Relaxed point defects in GaSe3Pt (P-3m1)

Each is one defect in a periodic cell, named by the atoms that it adds and removes. Nearby atoms may have rearranged, and its site needn't be the most stable one. Unless it was free, the lattice is the bulk crystal's, which may come from another functional.

One Pt vacancy (Ga14Pt13Se42, charge -2), loosely relaxed in r2SCAN+rVV10:
69
Lattice="-7.4411 -6.4441 0 1.8603 -9.6662 0 -3.7205 0 19.3275" pbc="T T T"
Ga -3.742 -12.897 1.226
Ga -1.881 -9.682 1.224
Ga -0.016 -6.455 1.245
Ga -1.9 -3.227 1.222
Ga -5.59 -9.673 1.255
Ga -7.46 -6.458 1.271
Ga -3.726 -6.455 1.26
Se -5.59 -13.953 2.426
Se -3.734 -10.755 2.426
Se -0.035 -10.752 2.405
Se -5.588 -7.518 2.431
Se -1.865 -7.531 2.417
Se -3.75 -4.29 2.416
Se -0.028 -4.285 2.398
Se -7.582 -6.565 5.299
Se -5.588 -9.58 5.528
Se -3.657 -6.433 5.517
Se -0.021 -6.366 5.474
Se -1.91 -9.689 5.563
Se -1.954 -3.234 5.557
Se -3.823 -13.281 6.002
Pt 0.052 -8.557 6.718
Pt -5.633 -11.686 6.823
Pt -7.471 -8.548 6.797
Pt -3.726 -8.534 6.856
Pt -1.855 -5.339 6.877
Pt -3.78 -2.177 6.961
Se -5.306 -13.943 7.826
Se -1.802 -7.49 8.134
Se -1.855 -0.979 8.06
Se -3.773 -10.664 8.2
Se -7.461 -10.645 8.165
Se -5.626 -7.576 8.183
Se -3.379 -4.126 8.464
Se -7.425 -15.029 11.127
Se -5.565 -11.835 11.117
Se -7.424 -8.586 11.093
Se -3.71 -8.598 11.126
Se -5.577 -5.374 11.122
Se -1.861 -5.397 11.113
Se -3.726 -2.151 11.116
Pt -7.433 -10.737 12.41
Pt -3.718 -10.737 12.444
Pt -9.295 -7.514 12.428
Pt -5.58 -7.515 12.438
Pt -3.714 -4.293 12.429
Pt -5.572 -13.956 12.452
Pt -1.854 -7.519 12.45
Se -9.286 -9.652 13.722
Se -7.444 -6.441 13.75
Se -3.71 -6.428 13.747
Se -7.436 -12.856 13.757
Se -5.598 -9.654 13.751
Se -1.872 -9.664 13.768
Se -5.566 -3.211 13.752
Se -5.586 -11.829 16.946
Se -9.309 -11.817 16.956
Se -7.456 -8.597 16.953
Se -3.719 -8.606 16.972
Se -9.31 -5.391 16.976
Se -5.585 -5.398 16.955
Se -3.721 -2.16 16.976
Ga -7.447 -12.887 18.131
Ga -5.596 -9.671 18.133
Ga -3.718 -6.445 18.15
Ga -5.591 -3.238 18.132
Ga -9.298 -9.668 18.157
Ga -1.869 -9.674 18.17
Ga -7.439 -6.451 18.159

One Pt vacancy (Ga14Pt13Se42, charge -4), relaxed in r2SCAN+rVV10:
69
Lattice="-7.4411 -6.4441 0 1.8603 -9.6662 0 -3.7205 0 19.3275" pbc="T T T"
Ga -3.734 -12.87 1.33
Ga -5.563 -9.658 1.275
Ga -1.887 -9.666 1.286
Ga -7.465 -6.457 1.312
Ga -0.025 -6.462 1.274
Ga -3.724 -6.445 1.325
Ga -1.892 -3.208 1.276
Se -0.009 -4.285 2.409
Se -5.603 -13.958 2.463
Se -3.734 -10.722 2.5
Se -0.026 -10.733 2.475
Se -5.597 -7.515 2.476
Se -1.864 -7.518 2.484
Se -3.729 -4.282 2.482
Se -3.676 -12.842 5.503
Se -5.556 -9.656 5.488
Se -1.817 -9.644 5.47
Se -3.659 -6.466 5.451
Se -7.445 -6.435 5.475
Se 0.035 -6.42 5.501
Se -1.842 -3.207 5.495
Pt -5.556 -11.794 6.818
Pt -7.403 -8.56 6.796
Pt -3.692 -8.573 6.795
Pt 0.038 -8.557 6.803
Pt -1.856 -5.341 6.803
Pt -3.684 -2.121 6.809
Se -7.43 -10.701 8.107
Se -3.68 -10.722 8.104
Se -1.864 -7.483 8.097
Se -1.801 -1.01 8.103
Se -5.551 -7.682 8.207
Se -3.534 -4.164 8.23
Se -5.732 -13.816 8.257
Se -7.47 -15.066 11.078
Se -5.584 -11.852 11.053
Se -7.454 -8.605 11.059
Se -3.744 -8.619 11.088
Se -5.599 -5.393 11.068
Se -1.898 -5.4 11.06
Se -3.742 -2.176 11.088
Pt -5.602 -13.979 12.39
Pt -7.461 -10.758 12.366
Pt -3.745 -10.757 12.418
Pt -9.321 -7.539 12.407
Pt -5.607 -7.529 12.405
Pt -1.885 -7.53 12.413
Pt -3.744 -4.314 12.404
Se -7.445 -12.871 13.715
Se -9.307 -9.689 13.719
Se -5.633 -9.675 13.722
Se -7.475 -6.447 13.718
Se -3.74 -6.445 13.729
Se -5.618 -3.227 13.726
Se -1.874 -9.66 13.758
Se -9.286 -11.827 16.998
Se -5.587 -11.832 16.994
Se -7.445 -8.597 17.001
Se -3.715 -8.606 16.997
Se -5.584 -5.397 16.995
Se -3.733 -2.15 16.99
Se -9.295 -5.378 17.051
Ga -7.431 -12.875 18.228
Ga -9.31 -9.666 18.182
Ga -5.58 -9.672 18.196
Ga -1.871 -9.675 18.214
Ga -7.425 -6.459 18.226
Ga -3.711 -6.45 18.185
Ga -5.586 -3.231 18.182

One Pt vacancy (Ga14Pt13Se42, charge -1, atomic moments summing to 0.7 μB), relaxed in r2SCAN+rVV10:
69
Lattice="-7.4411 -6.4441 0 1.8603 -9.6662 0 -3.7205 0 19.3275" pbc="T T T"
Ga -3.766 -12.906 1.223
Ga -5.615 -9.682 1.234
Ga -1.921 -9.683 1.207
Ga -7.484 -6.463 1.24
Ga -3.753 -6.458 1.225
Ga -0.042 -6.461 1.238
Ga -1.92 -3.25 1.202
Se -5.618 -13.966 2.414
Se -3.76 -10.759 2.415
Se -0.067 -10.762 2.357
Se -5.611 -7.522 2.401
Se -1.903 -7.531 2.406
Se -3.771 -4.304 2.408
Se -0.048 -4.292 2.39
Se -7.58 -6.565 5.227
Se -1.84 -9.696 5.549
Se -5.527 -9.581 5.501
Se -0.004 -6.352 5.469
Se -1.899 -3.228 5.585
Se -3.75 -6.385 5.693
Se -3.778 -13.229 5.974
Pt 0.115 -8.548 6.697
Pt -5.593 -11.676 6.802
Pt -3.645 -8.568 6.845
Pt -7.4 -8.504 6.76
Pt -1.836 -5.33 6.91
Pt -3.709 -2.157 6.963
Se -5.246 -13.925 7.8
Se -5.526 -7.375 7.99
Se -7.397 -10.623 8.137
Se -1.732 -7.511 8.143
Se -1.779 -0.956 8.054
Se -3.728 -10.678 8.191
Se -3.307 -4.068 8.506
Se -7.43 -8.599 11.146
Se -1.871 -5.409 11.148
Se -7.434 -15.046 11.159
Se -5.58 -11.844 11.153
Se -3.726 -8.608 11.17
Se -5.591 -5.394 11.159
Se -3.739 -2.162 11.153
Pt -7.446 -10.75 12.45
Pt -5.582 -13.971 12.483
Pt -3.731 -10.751 12.48
Pt -9.302 -7.527 12.459
Pt -5.59 -7.524 12.483
Pt -1.862 -7.531 12.479
Pt -3.727 -4.308 12.46
Se -7.449 -12.876 13.78
Se -9.304 -9.667 13.756
Se -5.61 -9.667 13.786
Se -1.869 -9.683 13.785
Se -7.457 -6.446 13.785
Se -3.717 -6.439 13.781
Se -5.578 -3.225 13.781
Se -5.614 -11.831 16.937
Se -7.485 -8.603 16.929
Se -5.608 -5.402 16.931
Se -9.338 -11.831 16.956
Se -3.747 -8.614 16.957
Se -9.336 -5.384 16.951
Se -3.75 -2.168 16.961
Ga -7.469 -12.891 18.125
Ga -9.323 -9.673 18.135
Ga -5.629 -9.67 18.113
Ga -1.887 -9.677 18.143
Ga -7.469 -6.452 18.122
Ga -3.754 -6.456 18.137
Ga -5.618 -3.248 18.112

One Pt vacancy (Ga14Pt13Se42, charge -3, atomic moments summing to 0.7 μB), loosely relaxed in r2SCAN+rVV10:
69
Lattice="-7.4411 -6.4441 0 1.8603 -9.6662 0 -3.7205 0 19.3275" pbc="T T T"
Ga -3.726 -12.882 1.297
Ga -5.577 -9.658 1.265
Ga -1.875 -9.66 1.257
Ga -0.018 -6.46 1.263
Ga -7.452 -6.446 1.278
Ga -3.725 -6.448 1.309
Ga -1.885 -3.216 1.268
Se -5.593 -13.955 2.443
Se -3.727 -10.721 2.449
Se -0.018 -10.73 2.434
Se -0.009 -4.288 2.409
Se -5.598 -7.512 2.456
Se -1.86 -7.518 2.458
Se -3.726 -4.286 2.466
Se -1.829 -9.666 5.478
Se -5.551 -9.641 5.491
Se -3.658 -6.49 5.475
Se -7.447 -6.41 5.474
Se 0.021 -6.415 5.499
Se -1.842 -3.198 5.509
Se -3.718 -12.869 5.552
Pt -5.573 -11.776 6.817
Pt -3.688 -8.592 6.816
Pt 0.049 -8.557 6.799
Pt -7.383 -8.513 6.802
Pt -1.859 -5.332 6.819
Pt -3.705 -2.156 6.835
Se -7.43 -10.676 8.095
Se -3.692 -10.734 8.126
Se -1.851 -7.487 8.09
Se -1.817 -1.009 8.099
Se -5.53 -7.698 8.241
Se -5.765 -13.789 8.273
Se -3.492 -4.155 8.284
Se -7.471 -15.071 11.096
Se -5.584 -11.845 11.077
Se -7.462 -8.611 11.076
Se -3.738 -8.623 11.11
Se -5.6 -5.396 11.083
Se -1.895 -5.407 11.078
Se -3.747 -2.172 11.103
Pt -5.604 -13.979 12.4
Pt -7.464 -10.759 12.383
Pt -3.744 -10.76 12.435
Pt -9.322 -7.543 12.42
Pt -5.611 -7.537 12.412
Pt -1.883 -7.533 12.427
Pt -3.741 -4.316 12.41
Se -7.447 -12.876 13.726
Se -9.312 -9.692 13.73
Se -5.634 -9.679 13.734
Se -7.472 -6.45 13.723
Se -3.747 -6.449 13.731
Se -5.615 -3.236 13.731
Se -1.873 -9.666 13.766
Se -9.287 -11.823 16.99
Se -5.585 -11.833 16.98
Se -7.445 -8.592 16.991
Se -3.719 -8.601 16.984
Se -9.293 -5.378 17.015
Se -5.586 -5.388 16.996
Se -3.728 -2.155 16.989
Ga -7.431 -12.886 18.2
Ga -9.303 -9.665 18.171
Ga -5.582 -9.672 18.166
Ga -1.864 -9.665 18.183
Ga -7.435 -6.45 18.21
Ga -3.71 -6.443 18.172
Ga -5.587 -3.225 18.174

One Ga vacancy (Ga13Pt14Se42, charge -1), relaxed in r2SCAN+rVV10:
69
Lattice="-7.4411 -6.4441 0 1.8603 -9.6662 0 -3.7205 0 19.3275" pbc="T T T"
Ga -3.716 -12.804 1.217
Ga -5.508 -9.72 1.198
Ga -1.942 -9.709 1.201
Ga -3.635 -6.45 1.173
Ga -0.038 -6.373 1.179
Ga -1.894 -3.305 1.161
Se 0.197 -10.644 1.838
Se -5.607 -14.166 1.874
Se -5.748 -7.404 1.859
Se -1.84 -7.539 2.396
Se -3.74 -4.296 2.395
Se 0.02 -4.259 2.395
Se -3.717 -10.727 2.541
Se -3.741 -12.921 5.387
Se -5.591 -9.664 5.389
Se -1.844 -9.691 5.386
Se -7.449 -6.462 5.375
Se -3.748 -6.476 5.369
Se 0.017 -6.473 5.37
Se -1.866 -3.214 5.371
Pt -5.588 -11.818 6.692
Pt -7.453 -8.594 6.699
Pt -3.723 -8.604 6.69
Pt -0.001 -8.601 6.697
Pt -5.592 -5.387 6.696
Pt -1.867 -5.38 6.654
Pt -3.732 -2.16 6.691
Se -5.584 -13.952 8.014
Se -7.466 -10.744 7.994
Se -3.728 -10.738 8.013
Se -5.582 -7.526 8.013
Se -1.864 -7.503 7.994
Se -3.719 -4.309 7.993
Se -1.883 -1.072 8.014
Se -7.418 -15.039 11.274
Se -5.582 -11.802 11.295
Se -7.437 -8.607 11.295
Se -3.72 -8.585 11.278
Se -5.574 -5.373 11.275
Se -1.834 -5.366 11.292
Se -3.717 -2.159 11.275
Pt -5.569 -13.95 12.598
Pt -7.434 -10.732 12.634
Pt -3.71 -10.724 12.594
Pt -9.301 -7.51 12.592
Pt -5.579 -7.506 12.601
Pt -1.847 -7.515 12.588
Pt -3.712 -4.293 12.596
Se -7.435 -12.896 13.918
Se -9.318 -9.639 13.917
Se -5.554 -9.635 13.921
Se -1.853 -9.647 13.913
Se -7.458 -6.419 13.903
Se -3.709 -6.446 13.9
Se -5.559 -3.191 13.902
Se -5.58 -5.392 16.754
Se -9.316 -11.856 16.903
Se -5.559 -11.819 16.895
Se -7.456 -8.58 16.898
Se -3.546 -8.712 17.441
Se -3.694 -1.955 17.421
Se -9.497 -5.474 17.462
Ga -7.402 -12.813 18.133
Ga -9.258 -9.742 18.118
Ga -5.66 -9.668 18.119
Ga -7.357 -6.408 18.093
Ga -3.789 -6.395 18.1
Ga -5.587 -3.314 18.077
Ga -3.719 -0.012 19.316

One Se vacancy (Ga14Pt14Se41, charge -2), relaxed in r2SCAN+rVV10:
69
Lattice="-7.4411 -6.4441 0 1.8603 -9.6662 0 -3.7205 0 19.3275" pbc="T T T"
Ga -4.485 -13.396 1.319
Ga -5.566 -9.665 1.266
Ga -1.858 -9.646 1.294
Ga -3.585 -6.389 1.298
Ga -7.115 -6.181 1.299
Ga -1.915 -3.11 1.255
Ga 0.452 -6.365 1.363
Se -3.736 -10.864 2.308
Se 0.142 -10.584 2.336
Se -3.919 -4.182 2.292
Se -1.623 -7.448 2.373
Se -0.067 -4.182 2.437
Se -5.392 -7.559 2.463
Se -3.739 -12.889 5.376
Se -5.559 -9.665 5.373
Se -1.856 -9.659 5.36
Se -7.423 -6.399 5.369
Se -3.707 -6.421 5.368
Se 0.046 -6.44 5.374
Se -1.864 -3.206 5.358
Pt -5.568 -11.791 6.705
Pt -7.432 -8.565 6.66
Pt -3.712 -8.567 6.677
Pt 0.005 -8.574 6.682
Pt -5.57 -5.347 6.696
Pt -1.849 -5.346 6.67
Pt -3.717 -2.127 6.673
Se -5.576 -13.936 8.02
Se -7.44 -10.688 7.993
Se -3.706 -10.7 8.011
Se -5.576 -7.494 7.999
Se -1.855 -7.479 7.997
Se -3.704 -4.261 7.999
Se -1.865 -1.048 7.989
Se -7.458 -15.059 11.256
Se -5.583 -11.845 11.255
Se -7.454 -8.615 11.263
Se -3.727 -8.612 11.257
Se -5.585 -5.391 11.261
Se -1.875 -5.386 11.272
Se -3.736 -2.175 11.265
Pt -5.594 -13.979 12.575
Pt -7.452 -10.752 12.582
Pt -3.731 -10.748 12.579
Pt -9.316 -7.523 12.583
Pt -5.592 -7.529 12.577
Pt -1.875 -7.529 12.584
Pt -3.735 -4.305 12.593
Se -7.45 -12.893 13.89
Se -9.317 -9.659 13.897
Se -5.591 -9.673 13.892
Se -1.878 -9.666 13.894
Se -7.449 -6.446 13.894
Se -3.742 -6.449 13.897
Se -5.607 -3.221 13.896
Se -9.317 -11.842 16.92
Se -9.267 -5.43 16.924
Se -3.753 -2.217 16.892
Se -7.447 -8.621 17.003
Se -3.697 -8.641 17.04
Se -5.569 -5.411 17.009
Se -5.692 -11.884 17.125
Ga -9.343 -9.709 18.137
Ga -1.793 -9.774 18.187
Ga -5.586 -9.674 18.203
Ga -7.442 -6.455 18.182
Ga -3.686 -6.452 18.231
Ga -5.584 -3.236 18.159
Ga -7.592 -13.006 18.283

One Se vacancy (Ga14Pt14Se41, charge -1, atomic moments summing to 0.6 μB), relaxed in r2SCAN+rVV10:
69
Lattice="-7.4411 -6.4441 0 1.8603 -9.6662 0 -3.7205 0 19.3275" pbc="T T T"
Ga -4.342 -13.26 1.3
Ga -5.593 -9.673 1.276
Ga -1.864 -9.704 1.275
Ga 0.394 -6.453 1.304
Ga -3.606 -6.418 1.29
Ga -7.202 -6.153 1.321
Ga -1.923 -3.147 1.275
Se -3.766 -10.892 2.332
Se -3.911 -4.224 2.334
Se 0.115 -10.616 2.373
Se -1.66 -7.507 2.362
Se -0.062 -4.268 2.422
Se -5.449 -7.538 2.453
Se -3.736 -12.889 5.392
Se -5.562 -9.66 5.392
Se -1.851 -9.652 5.383
Se -7.425 -6.4 5.38
Se -3.704 -6.429 5.387
Se 0.042 -6.44 5.389
Se -1.856 -3.207 5.37
Pt -5.568 -11.791 6.713
Pt -7.433 -8.563 6.675
Pt -3.71 -8.569 6.695
Pt 0.011 -8.57 6.698
Pt -5.569 -5.35 6.704
Pt -1.844 -5.345 6.68
Pt -3.714 -2.127 6.682
Se -5.572 -13.935 8.026
Se -7.436 -10.689 8.004
Se -3.703 -10.705 8.019
Se -5.576 -7.494 8.009
Se -1.851 -7.478 8.008
Se -3.698 -4.265 8.001
Se -1.862 -1.05 7.998
Se -7.452 -15.058 11.249
Se -5.592 -11.84 11.249
Se -7.452 -8.618 11.248
Se -3.725 -8.619 11.249
Se -5.588 -5.394 11.249
Se -1.872 -5.39 11.255
Se -3.733 -2.174 11.252
Pt -5.592 -13.976 12.566
Pt -7.451 -10.754 12.57
Pt -3.734 -10.757 12.568
Pt -9.314 -7.531 12.565
Pt -5.591 -7.534 12.562
Pt -1.871 -7.53 12.569
Pt -3.734 -4.308 12.572
Se -7.451 -12.893 13.877
Se -9.316 -9.665 13.877
Se -5.592 -9.672 13.878
Se -1.876 -9.672 13.874
Se -7.449 -6.451 13.872
Se -3.738 -6.452 13.876
Se -5.598 -3.228 13.883
Se -9.301 -11.812 16.927
Se -9.268 -5.411 16.932
Se -7.44 -8.609 17.01
Se -3.704 -8.625 17.021
Se -5.564 -5.391 17.031
Se -3.747 -2.168 16.992
Se -5.657 -11.866 17.081
Ga -7.547 -12.968 18.235
Ga -9.321 -9.687 18.165
Ga -5.582 -9.678 18.188
Ga -1.802 -9.677 18.194
Ga -7.44 -6.449 18.185
Ga -3.669 -6.444 18.184
Ga -5.595 -3.222 18.186

One interstitial Pt atom (Ga14Pt15Se42, charge -2), relaxed in r2SCAN+rVV10:
71
Lattice="-7.4411 -6.4441 0 1.8603 -9.6662 0 -3.7205 0 19.3275" pbc="T T T"
Ga -1.857 -9.675 1.15
Ga -5.551 -9.571 1.356
Ga 0.073 -6.516 1.358
Ga -1.961 -3.253 1.362
Ga -3.732 -13.215 1.603
Ga -7.16 -6.293 1.596
Ga -3.986 -6.274 1.589
Se -3.665 -10.826 2.311
Se 0.063 -10.656 2.306
Se -1.964 -7.508 2.3
Se 0.001 -4.288 2.4
Se -5.565 -7.695 2.947
Se -5.754 -13.88 2.96
Se -3.569 -4.192 2.959
Se -3.691 -12.863 5.535
Se -5.538 -9.705 5.546
Se -1.82 -9.66 5.497
Se -7.411 -6.456 5.529
Se -3.651 -6.442 5.536
Se 0.003 -6.417 5.548
Se -1.789 -3.2 5.545
Pt -3.676 -8.585 6.821
Pt 0.032 -8.578 6.823
Pt -5.542 -5.356 6.813
Pt -3.679 -2.122 6.822
Pt -5.554 -11.815 6.865
Pt -7.386 -8.573 6.856
Pt -1.829 -5.34 6.868
Se -5.545 -13.98 8.148
Se -3.686 -10.725 8.14
Se -5.501 -7.474 8.149
Se -1.834 -7.492 8.144
Se -1.817 -1.042 8.136
Se -7.403 -10.7 8.175
Se -3.726 -4.242 8.153
Se -7.48 -15.051 11.142
Se -5.668 -11.865 11.09
Se -7.471 -8.561 11.094
Se -3.695 -8.645 11.092
Se -5.615 -5.372 11.131
Se -1.896 -5.39 11.129
Se -3.744 -2.167 11.128
Pt -5.612 -13.964 12.448
Pt -3.769 -10.765 12.403
Pt -7.479 -10.723 12.403
Pt -9.331 -7.529 12.44
Pt -5.596 -7.527 12.395
Pt -1.897 -7.524 12.446
Pt -3.755 -4.302 12.444
Se -7.484 -12.843 13.728
Se -5.614 -9.659 13.709
Se -1.914 -9.684 13.733
Se -7.448 -6.449 13.739
Se -3.763 -6.447 13.746
Se -9.333 -9.661 13.752
Se -5.618 -3.214 13.753
Se -7.456 -15.062 15.885
Se -5.555 -11.842 16.897
Se -7.468 -8.633 16.901
Se -3.719 -8.587 16.923
Se -9.319 -11.768 17.057
Se -5.526 -5.402 17.07
Se -3.779 -2.207 17.072
Ga -9.016 -15.957 17.715
Ga -7.448 -13.22 17.705
Ga -7.729 -6.3 17.722
Ga -5.586 -9.685 18.069
Ga -9.28 -9.571 18.24
Ga -3.643 -6.516 18.244
Ga -5.694 -3.264 18.249
Pt -9.307 -5.367 19.31

One interstitial Pt atom (Ga14Pt15Se42, charge -1, atomic moments summing to 0.7 μB), relaxed in r2SCAN+rVV10:
71
Lattice="-7.4411 -6.4441 0 1.8603 -9.6662 0 -3.7205 0 19.3275" pbc="T T T"
Ga -1.86 -9.671 1.141
Ga -5.563 -9.592 1.329
Ga 0.068 -6.496 1.331
Ga -1.93 -3.259 1.33
Ga -3.725 -13.166 1.524
Ga -7.202 -6.318 1.492
Ga -3.937 -6.303 1.502
Se -3.67 -10.814 2.3
Se 0.058 -10.666 2.279
Se -1.946 -7.508 2.291
Se 0.005 -4.292 2.408
Se -5.71 -13.908 2.842
Se -5.565 -7.651 2.826
Se -3.596 -4.219 2.844
Se -3.697 -12.869 5.527
Se -5.545 -9.696 5.537
Se -1.827 -9.666 5.5
Se -7.418 -6.455 5.527
Se -3.665 -6.444 5.532
Se 0.005 -6.427 5.535
Se -1.805 -3.204 5.535
Pt -5.558 -11.813 6.849
Pt -7.399 -8.578 6.844
Pt -3.685 -8.587 6.819
Pt 0.026 -8.58 6.819
Pt -5.551 -5.356 6.812
Pt -3.688 -2.131 6.82
Pt -1.833 -5.347 6.851
Se -5.555 -13.966 8.14
Se -3.693 -10.726 8.137
Se -5.525 -7.483 8.138
Se -1.838 -7.496 8.138
Se -3.718 -4.257 8.143
Se -1.83 -1.046 8.133
Se -7.411 -10.709 8.161
Se -5.644 -11.853 11.133
Se -7.474 -8.582 11.136
Se -3.719 -8.633 11.131
Se -7.475 -15.052 11.155
Se -5.616 -5.377 11.155
Se -1.893 -5.392 11.152
Se -3.747 -2.167 11.152
Pt -3.764 -10.759 12.443
Pt -7.48 -10.735 12.444
Pt -5.605 -7.527 12.438
Pt -5.615 -13.966 12.471
Pt -9.335 -7.526 12.463
Pt -1.893 -7.53 12.465
Pt -3.758 -4.304 12.466
Se -5.617 -9.662 13.749
Se -7.485 -12.865 13.759
Se -9.339 -9.662 13.771
Se -1.905 -9.677 13.76
Se -7.464 -6.443 13.767
Se -3.756 -6.448 13.767
Se -5.618 -3.216 13.776
Se -9.306 -5.38 16.158
Se -5.536 -11.827 16.898
Se -7.463 -8.636 16.887
Se -3.724 -8.576 16.917
Se -9.319 -11.754 17.032
Se -5.505 -5.397 17.026
Se -3.769 -2.209 17.039
Ga -7.434 -13.069 17.801
Ga -1.692 -9.572 17.815
Ga -7.601 -6.362 17.799
Ga -5.584 -9.672 18.067
Ga -9.28 -9.573 18.225
Ga -3.646 -6.498 18.228
Ga -5.662 -3.265 18.226
Pt -9.29 -5.36 19.242

One interstitial Ga atom (Ga15Pt14Se42, charge +1), relaxed in r2SCAN+rVV10:
71
Lattice="-7.4411 -6.4441 0 1.8603 -9.6662 0 -3.7205 0 19.3275" pbc="T T T"
Ga -3.724 -12.895 1.208
Ga -5.581 -9.678 1.208
Ga -1.864 -9.667 1.208
Ga -7.438 -6.446 1.21
Ga -3.727 -6.447 1.21
Ga -0.002 -6.447 1.209
Ga -1.857 -3.226 1.209
Se -5.582 -13.956 2.381
Se -3.718 -10.739 2.381
Se -0.001 -10.733 2.373
Se -5.581 -7.521 2.38
Se -1.863 -7.512 2.377
Se -3.719 -4.289 2.377
Se 0.001 -4.294 2.381
Se -3.735 -12.901 5.387
Se -5.573 -9.664 5.396
Se -1.84 -9.679 5.392
Se -7.442 -6.451 5.389
Se -3.712 -6.443 5.4
Se 0.002 -6.444 5.406
Se -1.851 -3.229 5.4
Pt -5.579 -11.786 6.698
Pt -7.434 -8.593 6.699
Pt -3.694 -8.596 6.687
Pt -0.001 -8.585 6.7
Pt -5.576 -5.361 6.695
Pt -1.857 -5.366 6.71
Pt -3.737 -2.16 6.684
Se -5.583 -13.95 8.01
Se -7.44 -10.725 8.027
Se -3.712 -10.72 8.015
Se -5.575 -7.498 8.016
Se -1.863 -7.506 8.025
Se -3.724 -4.28 8.017
Se -1.859 -1.063 8.012
Ga -7.437 -6.447 9.662
Se -7.443 -15.059 11.306
Se -5.581 -11.835 11.291
Se -7.438 -8.61 11.312
Se -3.713 -8.608 11.302
Se -5.578 -5.384 11.308
Se -1.866 -5.391 11.305
Se -3.712 -2.17 11.303
Pt -5.582 -13.965 12.623
Pt -7.439 -10.774 12.625
Pt -3.721 -10.755 12.608
Pt -9.304 -7.531 12.627
Pt -5.579 -7.527 12.62
Pt -1.881 -7.512 12.634
Pt -3.702 -4.288 12.638
Se -7.442 -12.895 13.927
Se -9.284 -9.658 13.934
Se -5.577 -9.67 13.912
Se -1.869 -9.669 13.917
Se -7.439 -6.441 13.933
Se -3.739 -6.436 13.929
Se -5.586 -3.22 13.925
Se -9.3 -11.82 16.938
Se -5.58 -11.82 16.947
Se -7.438 -8.597 16.944
Se -3.718 -8.598 16.948
Se -9.302 -5.373 16.94
Se -3.716 -2.157 16.946
Se -5.577 -5.377 16.952
Ga -7.442 -12.885 18.114
Ga -9.294 -9.667 18.114
Ga -5.577 -9.664 18.115
Ga -1.855 -9.665 18.114
Ga -7.442 -6.439 18.115
Ga -3.714 -6.441 18.117
Ga -5.577 -3.217 18.117

One interstitial Ga atom (Ga15Pt14Se42, charge -1), loosely relaxed in r2SCAN+rVV10:
71
Lattice="-7.4411 -6.4441 0 1.8603 -9.6662 0 -3.7205 0 19.3275" pbc="T T T"
Ga -3.704 -12.915 1.17
Ga -5.56 -9.698 1.192
Ga -1.833 -9.702 1.18
Ga -7.414 -6.474 1.183
Ga -3.699 -6.469 1.203
Ga 0.029 -6.488 1.155
Ga -1.844 -3.247 1.165
Se -5.557 -13.979 2.35
Se 0.03 -10.764 2.35
Se -1.823 -7.544 2.339
Se 0.008 -4.331 2.329
Se -3.695 -10.766 2.359
Se -5.562 -7.541 2.369
Se -3.704 -4.301 2.352
Se -3.683 -6.527 5.295
Se -1.864 -9.761 5.417
Se -5.7 -9.731 5.375
Se -0.124 -6.433 5.489
Se -1.999 -3.216 5.46
Se -7.534 -6.329 5.578
Se -3.93 -12.99 5.682
Pt -3.8 -8.654 6.644
Pt -7.566 -8.569 6.718
Pt -1.977 -11.844 6.808
Pt -0.188 -8.54 6.837
Pt -1.995 -5.365 6.76
Pt -5.765 -11.747 6.85
Pt -5.61 -5.474 6.882
Se -5.621 -7.693 8.036
Se -3.82 -10.7 8.085
Se -7.643 -10.628 8.085
Se -2.11 -7.51 8.059
Se -3.796 -4.319 8.135
Se -1.935 -1.047 8.112
Se -6.448 -13.442 8.508
Ga -6.948 -5.7 9.04
Se -7.368 -15.093 11.182
Se -5.479 -11.819 11.193
Se -7.369 -8.631 11.17
Se -3.619 -8.618 11.186
Se -5.511 -5.39 11.17
Se -1.787 -5.389 11.202
Se -3.631 -2.169 11.207
Pt -7.355 -10.756 12.509
Pt -3.631 -10.748 12.519
Pt -9.207 -7.542 12.505
Pt -5.514 -7.541 12.466
Pt -1.78 -7.524 12.516
Pt -7.368 -4.306 12.489
Pt -3.614 -4.292 12.534
Se -7.35 -12.909 13.814
Se -1.759 -9.665 13.817
Se -9.169 -9.65 13.849
Se -5.5 -9.646 13.794
Se -7.352 -6.449 13.8
Se -3.682 -6.441 13.811
Se -5.505 -3.234 13.815
Se -9.262 -11.838 16.896
Se -5.543 -11.838 16.893
Se -7.396 -8.617 16.93
Se -3.674 -8.634 16.907
Se -9.256 -5.401 16.91
Se -5.551 -5.403 16.917
Se -3.676 -2.181 16.909
Ga -7.401 -12.903 18.074
Ga -9.26 -9.689 18.095
Ga -5.534 -9.694 18.091
Ga -1.81 -9.691 18.088
Ga -7.404 -6.463 18.109
Ga -3.677 -6.47 18.067
Ga -5.547 -3.238 18.074
